Relaxed structures: P4/nmm CuMnAs(110) on P-3m1 TiSe2(0001)

2 cells of CuMnAs(110) on 6 of TiSe2(0001), with [001] along [1-100]; the film is strained by −0.4% and −2.0% in the plane and +1.3% along its normal. The learned potential PET-MAD placed the film on the substrate, for up to three pairs of terminations. DFT then relaxed up to 6 Å on each side of the interface, with the rest of the substrate held and the rest of the film rigid, and the same atoms of each slab alone.

The interface (20 As, 20 Cu, 20 Mn, 24 Se and 12 Ti atoms), relaxed in r2SCAN+rVV10:
96
Lattice="0 6.1421 0 -10.6385 0 0 0 0 36" pbc="T T F"
Se -8.868 1.024 6.556
Se -5.322 1.024 6.556
Se -1.775 1.024 6.556
Se -7.095 4.095 6.556
Se -3.548 4.095 6.556
Se -0.002 4.095 6.556
Ti -8.874 3.06 8.074
Ti -5.327 3.06 8.074
Ti -1.781 3.06 8.074
Ti -7.101 6.131 8.074
Ti -3.554 6.131 8.074
Ti -0.008 6.131 8.074
Se -7.095 2.05 9.595
Se -3.549 2.05 9.595
Se -0.003 2.05 9.595
Se -8.868 5.121 9.595
Se -5.322 5.121 9.595
Se -1.776 5.121 9.595
Se -10.635 4.078 12.333
Se -8.76 1.008 12.438
Se -1.874 1.006 12.433
Se -6.99 4.107 12.613
Se -3.646 4.106 12.608
Se -5.318 1.076 12.714
Ti -10.637 0.011 13.785
Ti -8.905 3.08 13.874
Ti -1.73 3.078 13.867
Ti -7.111 6.118 14.087
Ti -3.522 6.115 14.084
Ti -5.317 3.09 14.276
Se 0 2.008 15.338
Se -8.999 5.115 15.434
Se -1.635 5.111 15.431
Se -7.28 2.061 15.679
Se -3.353 2.061 15.671
Se -5.313 5.22 15.842
Cu -6.608 3.629 17.412
Cu -3.995 3.629 17.415
Cu -9.298 3.701 17.409
Cu -1.305 3.701 17.408
As -10.621 2.058 18.629
Mn -7.943 1.583 18.671
Mn -2.66 1.584 18.674
As -5.302 2.021 18.731
As -7.944 5.249 18.697
As -2.658 5.249 18.696
Mn -5.302 5.705 18.686
Mn -10.62 5.712 18.754
Cu -9.294 3.637 20.069
Cu -6.636 3.638 20.076
Cu -3.966 3.638 20.076
Cu -1.308 3.637 20.069
Mn -10.62 1.586 21.343
Mn -5.301 1.578 21.368
As -7.969 2.009 21.4
As -2.633 2.009 21.4
As -10.62 5.272 21.413
As -5.301 5.261 21.407
Mn -7.952 5.694 21.363
Mn -2.649 5.695 21.362
Cu -9.29 3.635 22.734
Cu -6.631 3.635 22.734
Cu -3.971 3.635 22.734
Cu -1.312 3.635 22.734
Mn -7.961 1.549 24.087
Mn -2.641 1.549 24.087
As -10.62 2.014 24.087
As -5.301 2.014 24.087
As -7.961 5.257 24.087
As -2.641 5.257 24.087
Mn -10.62 5.722 24.087
Mn -5.301 5.722 24.087
Cu -9.29 3.635 25.441
Cu -6.631 3.635 25.441
Cu -3.971 3.635 25.441
Cu -1.312 3.635 25.441
Mn -10.62 1.549 26.794
Mn -5.301 1.549 26.794
As -7.961 2.014 26.794
As -2.641 2.014 26.794
As -10.62 5.257 26.794
As -5.301 5.257 26.794
Mn -7.961 5.722 26.794
Mn -2.641 5.722 26.794
Cu -9.29 3.635 28.147
Cu -6.631 3.635 28.147
Cu -3.971 3.635 28.147
Cu -1.312 3.635 28.147
Mn -7.961 1.549 29.5
Mn -2.641 1.549 29.5
As -10.62 2.014 29.5
As -5.301 2.014 29.5
As -7.961 5.257 29.5
As -2.641 5.257 29.5
Mn -10.62 5.722 29.5
Mn -5.301 5.722 29.5

The strained slab of P4/nmm CuMnAs(110) alone (20 As, 20 Cu and 20 Mn atoms), relaxed in r2SCAN+rVV10:
60
Lattice="0 6.1421 0 -10.6385 0 0 0 0 25.6" pbc="T T F"
Cu -9.287 3.636 6.928
Cu -6.627 3.636 6.928
Cu -3.968 3.636 6.928
Cu -1.308 3.636 6.928
As -10.617 1.995 7.885
As -5.298 1.995 7.885
As -7.957 5.277 7.884
As -2.638 5.277 7.884
Mn -7.958 1.61 8.094
Mn -2.638 1.61 8.094
Mn -10.617 5.663 8.093
Mn -5.298 5.663 8.093
Cu -9.288 3.636 9.48
Cu -6.628 3.636 9.48
Cu -3.969 3.636 9.48
Cu -1.309 3.636 9.48
Mn -10.618 1.582 10.733
Mn -5.299 1.582 10.733
Mn -7.959 5.69 10.732
Mn -2.64 5.69 10.732
As -7.959 2.006 10.773
As -2.64 2.006 10.773
As -10.619 5.267 10.773
As -5.3 5.267 10.773
Cu -9.29 3.636 12.123
Cu -6.631 3.636 12.123
Cu -3.971 3.636 12.123
Cu -1.312 3.636 12.123
Mn -7.961 1.549 13.477
Mn -2.642 1.549 13.477
As -10.62 2.014 13.477
As -5.301 2.014 13.477
As -7.961 5.258 13.477
As -2.642 5.258 13.477
Mn -10.62 5.723 13.477
Mn -5.301 5.723 13.477
Cu -9.29 3.636 14.83
Cu -6.631 3.636 14.83
Cu -3.971 3.636 14.83
Cu -1.312 3.636 14.83
Mn -10.62 1.549 16.183
Mn -5.301 1.549 16.183
As -7.961 2.014 16.183
As -2.642 2.014 16.183
As -10.62 5.258 16.183
As -5.301 5.258 16.183
Mn -7.961 5.723 16.183
Mn -2.642 5.723 16.183
Cu -9.29 3.636 17.536
Cu -6.631 3.636 17.536
Cu -3.971 3.636 17.536
Cu -1.312 3.636 17.536
Mn -7.961 1.549 18.889
Mn -2.642 1.549 18.889
As -10.62 2.014 18.889
As -5.301 2.014 18.889
As -7.961 5.258 18.889
As -2.642 5.258 18.889
Mn -10.62 5.723 18.889
Mn -5.301 5.723 18.889

The interface (20 As, 20 Cu, 20 Mn, 24 Se and 12 Ti atoms), relaxed in r2SCAN+rVV10:
96
Lattice="0 6.1421 0 -10.6385 0 0 0 0 38.4" pbc="T T F"
Se -8.868 1.024 7.189
Se -5.322 1.024 7.189
Se -1.775 1.024 7.189
Se -7.095 4.095 7.189
Se -3.548 4.095 7.189
Se -0.002 4.095 7.189
Ti -8.874 3.06 8.707
Ti -5.327 3.06 8.707
Ti -1.781 3.06 8.707
Ti -7.101 6.131 8.707
Ti -3.554 6.131 8.707
Ti -0.008 6.131 8.707
Se -7.095 2.05 10.228
Se -3.549 2.05 10.228
Se -0.003 2.05 10.228
Se -8.868 5.121 10.228
Se -5.322 5.121 10.228
Se -1.776 5.121 10.228
Se -1.741 1.021 13.096
Se -3.603 4.095 13.117
Se -5.402 1.034 13.237
Se -10.554 4.093 13.214
Se -8.819 1.051 13.329
Se -7.13 4.12 13.361
Ti -3.524 0.034 14.588
Ti -1.793 3.098 14.566
Ti -0.032 0.023 14.694
Ti -5.291 3.087 14.739
Ti -7.077 0.022 14.861
Ti -8.899 3.076 14.861
Se -3.491 2.057 16.127
Se -1.81 5.111 16.098
Se -0.132 2.051 16.264
Se -5.186 5.138 16.297
Se -7.037 2.073 16.403
Se -8.949 5.153 16.379
Mn -6.742 1.473 19.016
Mn -1.362 1.461 19.05
Mn -9.376 5.498 19.008
Mn -4.134 5.483 18.951
As -4.072 1.851 19.137
As -1.407 5.099 19.115
As -9.369 1.858 19.179
As -6.759 5.098 19.177
Cu -2.743 3.49 20.33
Cu -8.064 3.482 20.406
Cu -5.394 3.481 20.365
Cu -0.083 3.49 20.369
Mn -9.386 1.41 21.729
Mn -4.07 1.415 21.724
Mn -6.731 5.549 21.727
Mn -1.415 5.544 21.724
As -6.719 1.875 21.792
As -1.418 1.873 21.788
As -9.402 5.088 21.789
As -4.062 5.089 21.776
Cu -8.06 3.482 23.109
Cu -5.393 3.487 23.106
Cu -2.743 3.482 23.105
Cu -0.085 3.475 23.108
Mn -6.73 1.392 24.437
Mn -1.411 1.392 24.437
As -9.39 1.857 24.437
As -4.071 1.857 24.437
As -6.73 5.101 24.437
As -1.411 5.101 24.437
Mn -9.39 5.566 24.437
Mn -4.071 5.566 24.437
Cu -8.06 3.479 25.79
Cu -5.4 3.479 25.79
Cu -2.741 3.479 25.79
Cu -0.081 3.479 25.79
Mn -9.39 1.392 27.143
Mn -4.071 1.392 27.143
As -6.73 1.857 27.143
As -1.411 1.857 27.143
As -9.39 5.101 27.143
As -4.071 5.101 27.143
Mn -6.73 5.566 27.143
Mn -1.411 5.566 27.143
Cu -8.06 3.479 28.497
Cu -5.4 3.479 28.497
Cu -2.741 3.479 28.497
Cu -0.081 3.479 28.497
Mn -6.73 1.392 29.85
Mn -1.411 1.392 29.85
As -9.39 1.857 29.85
As -4.071 1.857 29.85
As -6.73 5.101 29.85
As -1.411 5.101 29.85
Mn -9.39 5.566 29.85
Mn -4.071 5.566 29.85
Cu -8.06 3.479 31.203
Cu -5.4 3.479 31.203
Cu -2.741 3.479 31.203
Cu -0.081 3.479 31.203

The strained slab of P4/nmm CuMnAs(110) alone (20 As, 20 Cu and 20 Mn atoms), relaxed in r2SCAN+rVV10:
60
Lattice="0 6.1421 0 -10.6385 0 0 0 0 25.6" pbc="T T F"
As -9.395 1.917 6.665
As -4.075 1.917 6.665
As -6.734 5.055 6.665
As -1.415 5.055 6.665
Mn -6.735 1.379 6.877
Mn -1.416 1.379 6.877
Mn -9.394 5.593 6.878
Mn -4.074 5.593 6.878
Cu -8.064 3.486 8.016
Cu -5.404 3.486 8.016
Cu -2.745 3.486 8.016
Cu -0.085 3.486 8.016
Mn -9.393 1.427 9.306
Mn -4.074 1.427 9.306
Mn -6.733 5.544 9.305
Mn -1.414 5.544 9.305
As -6.733 1.882 9.488
As -1.414 1.882 9.488
As -9.393 5.09 9.487
As -4.074 5.09 9.487
Cu -8.062 3.487 10.785
Cu -5.402 3.486 10.785
Cu -2.742 3.487 10.785
Cu -0.083 3.486 10.785
Mn -6.73 1.4 12.123
Mn -1.411 1.4 12.123
As -9.39 1.865 12.123
As -4.071 1.865 12.123
As -6.73 5.108 12.123
As -1.411 5.108 12.123
Mn -9.39 5.573 12.123
Mn -4.071 5.573 12.123
Cu -8.06 3.486 13.477
Cu -5.4 3.486 13.477
Cu -2.741 3.486 13.477
Cu -0.081 3.486 13.477
Mn -9.39 1.4 14.83
Mn -4.071 1.4 14.83
As -6.73 1.865 14.83
As -1.411 1.865 14.83
As -9.39 5.108 14.83
As -4.071 5.108 14.83
Mn -6.73 5.573 14.83
Mn -1.411 5.573 14.83
Cu -8.06 3.486 16.183
Cu -5.4 3.486 16.183
Cu -2.741 3.486 16.183
Cu -0.081 3.486 16.183
Mn -6.73 1.4 17.536
Mn -1.411 1.4 17.536
As -9.39 1.865 17.536
As -4.071 1.865 17.536
As -6.73 5.108 17.536
As -1.411 5.108 17.536
Mn -9.39 5.573 17.536
Mn -4.071 5.573 17.536
Cu -8.06 3.486 18.889
Cu -5.4 3.486 18.889
Cu -2.741 3.486 18.889
Cu -0.081 3.486 18.889
